Relaxed structures from a DFT study of interstitial H near the interface of Si3N4 on Si(001)

They can include metastable forms and reference structures, such as a clean host or a free molecule. Learned potentials proposed many of the starting structures, and made any amorphous part.

A periodic cell (H37N144Si326, charge +1), relaxed in HSE06:
507
Lattice="11.5491 11.5491 0 -11.5491 11.5491 0 0.5542 0.4135 28.1478" pbc="T T T"
Si -4.991 8.938 0.039
Si 6.558 8.944 0.038
N -4.682 15.079 0.037
N 6.867 15.079 0.035
N -0.137 5.005 0.106
N -5.005 10.626 0.122
N 6.548 10.631 0.122
N -0.139 16.554 0.111
H 0.096 5.977 0.261
H 0.094 17.527 0.266
N -7.505 15.495 0.473
N 4.045 15.493 0.47
N -7.395 11.764 0.578
N 4.154 11.767 0.574
Si -1.835 11.996 0.811
Si 9.706 12 0.806
Si -1.623 4.545 0.983
Si -1.832 8.467 0.967
Si -1.622 16.095 0.988
Si -1.833 20.018 0.968
Si 2.491 15.011 1.149
Si 2.489 3.464 1.151
Si -9.004 11.517 1.244
Si 2.547 11.518 1.24
Si 5.646 15.349 1.217
Si -5.902 15.35 1.22
Si 2.821 7.722 1.352
Si -5.907 11.406 1.418
Si 5.641 11.409 1.413
Si 2.82 19.27 1.352
Si -6.336 7.827 1.561
Si 5.214 7.831 1.56
Si -1.585 2.362 2.223
Si -1.583 13.911 2.225
Si 2.128 5.659 2.353
Si -1.775 6.384 2.373
Si 2.129 17.206 2.353
Si -1.775 17.935 2.376
Si -5.658 5.803 2.516
Si -1.915 10.199 2.488
Si 9.632 10.202 2.487
Si -5.658 17.355 2.517
Si -9.384 9.637 2.589
Si 2.166 9.639 2.587
Si -5.557 13.462 2.579
Si 5.991 13.462 2.578
Si -9.279 13.354 2.709
Si 2.271 13.353 2.708
Si -5.83 9.674 2.938
Si 5.718 9.678 2.936
Si 0.185 6.052 3.704
Si -3.514 13.706 3.729
Si 8.034 13.707 3.728
Si 0.186 17.602 3.705
Si 0.202 2.147 3.791
Si -3.67 6.048 3.776
Si 0.101 9.881 3.773
Si 0.205 13.697 3.792
Si -3.67 17.599 3.777
Si 0.099 21.431 3.773
Si 3.97 5.769 3.891
Si 3.97 17.317 3.891
Si -3.722 9.847 3.959
Si 7.826 9.848 3.958
Si -7.401 13.476 4.061
Si 4.148 13.476 4.06
Si -7.706 9.734 4.228
Si 3.843 9.735 4.227
Si -3.62 4.076 5.12
Si 0.181 4.107 5.114
Si 0.168 7.924 5.144
Si -3.62 15.625 5.12
Si 0.182 15.657 5.114
Si 0.168 19.474 5.144
Si 0.165 0.224 5.197
Si -3.694 7.884 5.245
Si 7.854 7.886 5.245
Si -3.655 11.817 5.231
Si 0.165 11.773 5.197
Si 7.894 11.818 5.231
Si 3.952 7.698 5.319
Si -7.501 15.474 5.305
Si 4.048 15.474 5.305
Si 3.951 19.246 5.32
Si -7.542 11.67 5.5
Si 4.007 11.671 5.5
Si -1.722 4.056 6.519
Si -1.722 15.605 6.519
Si 2.063 4.031 6.565
Si -5.618 7.837 6.601
Si 2.023 7.846 6.613
Si 5.931 7.838 6.601
Si -1.738 7.857 6.555
Si -1.739 11.727 6.603
Si 9.809 11.727 6.603
Si -5.529 15.579 6.563
Si 2.063 15.58 6.566
Si 6.02 15.579 6.563
Si -1.739 19.407 6.556
Si 2.023 19.395 6.614
Si -5.536 11.733 6.689
Si 6.013 11.734 6.69
Si -9.536 11.752 6.69
Si 2.013 11.752 6.691
Si -1.739 2.149 7.919
Si -1.737 5.947 7.938
Si -1.738 13.698 7.919
Si -1.738 17.496 7.938
Si 2.038 2.154 7.987
Si -5.582 5.93 7.961
Si 2.055 5.933 7.96
Si 5.968 5.931 7.96
Si -9.482 9.767 7.975
Si -5.578 9.753 7.976
Si -1.743 9.767 7.953
Si 2.068 9.767 7.975
Si 5.971 9.754 7.977
Si 9.806 9.767 7.953
Si -5.573 13.696 7.982
Si 2.038 13.703 7.988
Si 5.976 13.696 7.983
Si 2.054 17.482 7.961
Si 0.136 2.149 9.348
Si -3.663 5.947 9.312
Si 0.162 5.932 9.336
Si 4.009 5.957 9.285
Si -3.665 9.737 9.34
Si 7.884 9.739 9.341
Si -7.531 9.772 9.305
Si 4.018 9.774 9.306
Si -7.542 13.703 9.295
Si -3.641 13.699 9.317
Si 0.136 13.699 9.349
Si 4.007 13.704 9.296
Si 7.908 13.7 9.318
Si -3.662 17.498 9.313
Si 0.161 17.481 9.337
Si 4.008 17.506 9.286
Si 0.168 9.744 9.351
Si 0.167 21.293 9.352
Si -7.534 11.733 10.593
Si -3.659 11.732 10.601
Si 0.167 11.723 10.624
Si 4.015 11.734 10.595
Si 7.889 11.733 10.603
Si 11.714 11.724 10.625
Si -3.671 4.066 10.715
Si 0.165 4.061 10.74
Si 3.997 4.071 10.679
Si -3.678 7.817 10.739
Si 0.177 7.817 10.745
Si 4.014 7.846 10.698
Si 7.872 7.819 10.74
Si -3.67 15.615 10.714
Si 0.164 15.61 10.74
Si 3.997 15.62 10.681
Si 0.176 19.366 10.746
Si 4.013 19.395 10.7
Si -5.6 11.769 11.918
Si 5.948 11.772 11.921
Si -1.751 11.67 11.962
Si 9.797 11.672 11.965
Si -9.447 11.751 11.953
Si 2.102 11.754 11.956
Si -5.635 15.635 12.04
Si 5.913 15.635 12.041
Si -1.753 4.073 12.088
Si 2.109 4.079 12.092
Si -5.632 7.826 12.098
Si -1.754 7.784 12.106
Si 2.118 7.831 12.118
Si 5.917 7.831 12.098
Si -1.754 15.622 12.089
Si 2.108 15.629 12.094
Si -1.753 19.336 12.108
Si 2.116 19.378 12.12
Si 2.142 2.102 13.346
Si -5.57 9.868 13.273
Si 2.074 9.856 13.328
Si 5.978 9.871 13.276
Si -1.739 13.607 13.259
Si 9.806 13.61 13.262
Si -5.665 13.674 13.306
Si 5.881 13.676 13.31
Si 2.072 21.404 13.327
Si -1.754 9.758 13.352
Si 9.796 9.762 13.356
Si 2.144 13.654 13.351
Si -1.749 5.918 13.59
Si 2.135 5.93 13.596
Si 5.883 5.913 13.556
Si -1.748 17.468 13.591
Si 2.136 17.478 13.6
Si 5.88 17.461 13.559
Si -3.692 13.565 14.517
Si 7.854 13.575 14.523
Si 0.177 2.023 14.588
Si -7.502 10.011 14.563
Si 4.047 10.023 14.567
Si 0.177 13.576 14.591
Si -3.686 9.735 14.675
Si 7.863 9.742 14.677
Si 0.158 9.778 14.709
Si 0.16 21.331 14.714
Si -7.524 13.734 14.778
Si 4.024 13.744 14.786
Si -3.738 5.844 14.918
Si -3.738 17.402 14.918
Si 0.21 5.925 14.982
Si 0.209 17.474 14.986
Si 4.024 5.93 15.102
Si 4.022 17.469 15.108
Si -3.691 11.72 15.916
Si 7.848 11.728 15.917
Si -7.437 8.213 15.968
Si 4.11 8.222 15.969
Si 0.1 11.726 16.013
Si 11.644 11.731 16.02
Si 0.163 3.79 16.09
Si -3.777 7.865 16.146
Si 7.769 7.872 16.149
Si -7.537 11.822 16.113
Si 4.013 11.832 16.121
Si -3.669 15.286 16.062
Si 0.167 15.34 16.1
Si 7.862 15.29 16.077
Si 0.284 7.979 16.241
Si 0.285 19.529 16.244
Si -7.56 15.355 16.548
Si 3.995 15.356 16.568
H -1.931 9.808 17.129
H 9.613 9.811 17.128
Si -1.756 3.151 17.279
Si -1.807 8.316 17.304
Si -1.856 12.221 17.277
Si 9.684 12.232 17.275
Si -1.753 14.688 17.285
Si -1.808 19.869 17.304
Si 2.345 8.684 17.388
Si -5.52 11.683 17.362
Si 6.029 11.715 17.38
Si -9.551 11.787 17.394
Si 1.994 11.79 17.394
Si 2.351 20.227 17.391
Si -5.649 8.519 17.456
Si 5.898 8.545 17.453
Si -5.375 14.766 17.607
Si 6.167 14.768 17.646
Si 1.807 3.316 17.72
Si 1.812 14.859 17.729
N -5.463 10.125 18.163
N 6.086 10.145 18.16
N -9.432 10.248 18.253
N 2.112 10.248 18.251
N 1.665 1.647 18.487
N 2.764 7.436 18.542
N -5.283 13.086 18.455
N 6.279 13.107 18.455
N 1.631 13.191 18.474
N 2.769 18.982 18.544
N -5.902 7.377 18.741
N 5.634 7.407 18.743
H -5.177 6.669 18.808
N -1.742 3.99 18.87
N 1.334 4.527 18.935
H 6.427 6.811 18.941
H 0.036 7.206 18.898
H -4.704 10.086 18.852
H 6.827 10.106 18.868
N -1.754 15.519 18.887
N -4.889 15.886 18.914
N 6.651 15.885 18.944
N 1.334 16.07 18.941
H 0.035 18.747 18.883
N 4.009 5.1 19.413
Si 4.167 6.846 19.398
N -0.399 9.878 19.439
Si -1.597 11.144 19.39
Si 9.94 11.151 19.384
N 4.017 16.647 19.432
Si 4.173 18.38 19.408
N -0.406 21.436 19.428
Si 1.358 7.349 19.543
Si 1.356 18.884 19.532
Si -1.712 8.709 19.612
Si -1.715 20.264 19.613
Si -3.322 4.066 19.669
Si -3.323 15.631 19.672
Si -0.222 4.241 19.754
Si 1.263 10.153 19.788
Si -0.215 15.788 19.76
Si 1.253 21.695 19.78
Si 0.789 1.365 20.038
Si 0.8 12.914 20.04
N -2.778 10.076 20.119
N 8.769 10.076 20.12
H -7.367 13.884 20.14
Si -6.161 15.907 20.119
N -0.858 12.407 20.215
N 10.686 12.415 20.206
Si -5.105 13.193 20.186
Si 6.417 13.247 20.214
Si 5.372 15.852 20.188
Si 2.453 4.907 20.255
Si 2.471 16.445 20.261
H -1.466 13.189 20.421
H 10.066 13.193 20.403
N 1.639 20.281 20.545
N 1.661 8.739 20.551
N -6.531 14.229 20.613
N -3.823 14.22 20.649
N 7.828 14.175 20.613
N 0.516 2.922 20.652
N 5.108 14.259 20.704
N 0.505 14.468 20.655
N 1.746 6.342 20.819
N -9.939 11.536 20.797
N 1.612 11.537 20.801
N 1.735 17.88 20.812
H -7.54 10.216 20.888
H 4.019 10.271 20.877
N -2.237 7.762 20.988
H -5.39 8.692 21.017
H 6.154 8.704 21.016
N -2.241 19.314 20.986
N -3.147 5.05 21.083
N -3.163 16.611 21.089
N 4.165 7.139 21.181
N 4.149 18.717 21.181
N -0.591 5.058 21.266
N -0.606 16.605 21.267
Si 2.594 7.724 21.534
N -5.566 12.134 21.503
N 5.999 12.122 21.505
Si 2.572 19.263 21.528
H -5.025 5.791 21.6
Si -3.17 9.219 21.598
Si 8.368 9.226 21.6
N -5.781 16.571 21.648
Si -1.945 6.149 21.685
N -4.902 9.242 21.722
N 6.642 9.239 21.73
N 5.783 16.656 21.66
H -4.983 17.193 21.653
Si -1.942 17.709 21.69
N 3.092 4.353 21.784
N 3.092 15.926 21.808
N -7.54 10.407 21.889
N 4.005 10.403 21.888
Si -0.295 3.479 22.039
Si -0.302 15.027 22.04
Si 8.312 15.139 21.99
Si -3.248 15.158 22.009
Si 4.284 5.675 22.2
Si -8.896 11.46 22.225
Si 2.665 11.477 22.23
Si -6.649 13.3 22.238
Si 4.892 13.348 22.16
Si 4.285 17.249 22.208
Si -5.835 10.56 22.306
Si 5.717 10.586 22.294
N -8.357 13.123 22.336
N -1.757 2.765 22.372
N 3.177 13.128 22.362
N -1.778 14.312 22.352
H 0.06 8.742 22.488
H 0.051 20.285 22.478
Si 2.504 3.108 22.831
H -0.517 11.566 22.809
H 11.023 11.576 22.811
Si 2.508 14.658 22.831
N -0.23 7.952 23.05
N -0.239 19.5 23.047
N 2.426 8.074 23.119
N 2.41 19.631 23.112
N 0.83 3.034 23.211
N -2.564 9.54 23.229
N 8.982 9.544 23.229
N 0.822 14.594 23.212
N -2.259 6.418 23.416
N -2.265 17.97 23.419
N -3.541 15.361 23.71
N 8.011 15.356 23.7
Si -1.72 8.079 23.828
N -9.449 10.847 23.797
N 2.099 10.84 23.8
N -0.652 11.532 23.817
N 10.895 11.53 23.818
N -6.085 13.58 23.836
N 5.445 13.578 23.818
Si -1.726 19.637 23.83
N 4.236 5.923 23.901
Si 1.119 7.423 23.938
N -3.316 12.489 23.863
N 8.23 12.494 23.867
Si -2.43 13.958 23.895
Si 9.117 13.961 23.9
N 4.222 17.491 23.914
Si 1.11 18.975 23.939
N -5.485 10.821 24.006
N 6.067 10.821 24.004
N 1.38 5.78 24.093
N 1.368 17.337 24.107
H 4.444 7.939 24.227
Si -2.306 11.074 24.187
Si 9.233 11.081 24.187
Si 2.672 9.253 24.316
H 4.427 19.468 24.253
Si 2.667 20.801 24.312
N 3.099 3.515 24.362
Si 6.594 12.429 24.45
N 3.08 15.07 24.374
Si -3.151 5.321 24.479
H 0.624 5.268 24.538
Si -4.933 12.414 24.472
H 0.612 16.825 24.55
Si -3.146 16.879 24.491
Si 2.843 5.191 24.747
N -7.245 8.832 24.68
N 4.307 8.83 24.69
Si 0.446 2.744 24.84
Si 0.808 11.543 24.776
Si 0.452 14.299 24.84
Si 2.836 16.744 24.752
Si 0.802 23.094 24.776
N -4.504 6.285 24.889
N -4.503 17.839 24.894
Si 5.498 5.637 25.025
Si 5.494 17.182 25.018
N -1.258 2.522 25.064
N -1.258 14.079 25.055
Si -7.081 14.341 25.092
Si 4.465 14.334 25.07
N 1.408 8.437 25.321
Si -5.983 9.759 25.295
Si 5.568 9.771 25.289
N 1.404 19.995 25.318
N 1.307 1.487 25.531
N -1.447 8.402 25.549
N 1.3 13.035 25.534
N -1.448 19.953 25.55
N -6.312 15.686 25.796
N 5.23 15.683 25.789
N 0.41 4.084 25.9
N -2.745 10.83 25.855
N 8.808 10.832 25.858
N 0.407 15.632 25.909
N -2.427 4.886 26.011
N -2.425 16.439 26.016
N 0.347 10.717 26.146
N 0.347 22.27 26.148
N -4.966 12.55 26.2
N 6.579 12.551 26.191
Si -1.233 3.726 26.25
N -4.565 8.831 26.279
N 6.986 8.834 26.283
Si 0.116 9.042 26.258
N -7.616 13.264 26.317
N 3.929 13.268 26.314
Si -1.234 15.274 26.251
Si 0.113 20.596 26.258
Si -4.777 7.063 26.444
Si 6.772 7.071 26.449
Si -2.728 9.219 26.355
Si 8.821 9.223 26.358
N 2.822 5.326 26.484
N -6.793 10.569 26.523
N 4.757 10.571 26.525
N 2.818 16.881 26.492
N 5.193 6.515 26.562
N 5.195 18.06 26.563
Si -9.237 13.259 26.948
Si 2.314 13.261 26.945
H -7.507 10.029 26.991
H 4.046 10.027 26.993
Si -3.541 11.925 27.047
Si 8.001 11.932 27.038
Si -6.505 12.167 27.013
Si 5.042 12.173 27.004
Si 4.445 5.061 27.078
Si 4.444 16.605 27.073
Si 1.426 4.564 27.164
Si 1.426 16.114 27.169
H -1.286 3.241 27.63
H -1.302 14.783 27.628
Si -2.962 5.08 27.681
N -3.756 6.58 27.69
Si -2.961 16.63 27.687
N -3.759 18.128 27.695
Si 0.449 11.075 27.827
Si 0.445 22.626 27.829
N 2.076 3.176 27.939
N -2.511 12.861 27.912
N 9.033 12.867 27.907
N 2.074 14.725 27.942
N 0.049 9.252 28.021
N -9.514 11.882 28.001
N 2.035 11.882 28
N 0.047 20.804 28.021
H -3.163 7.311 28.07
H 2.997 8.319 28.069
N -2.709 8.995 28.061
N 8.84 8.994 28.064
H -3.789 14.526 28.134
H 7.759 14.526 28.129
H -3.169 18.861 28.076
H 2.997 19.869 28.069
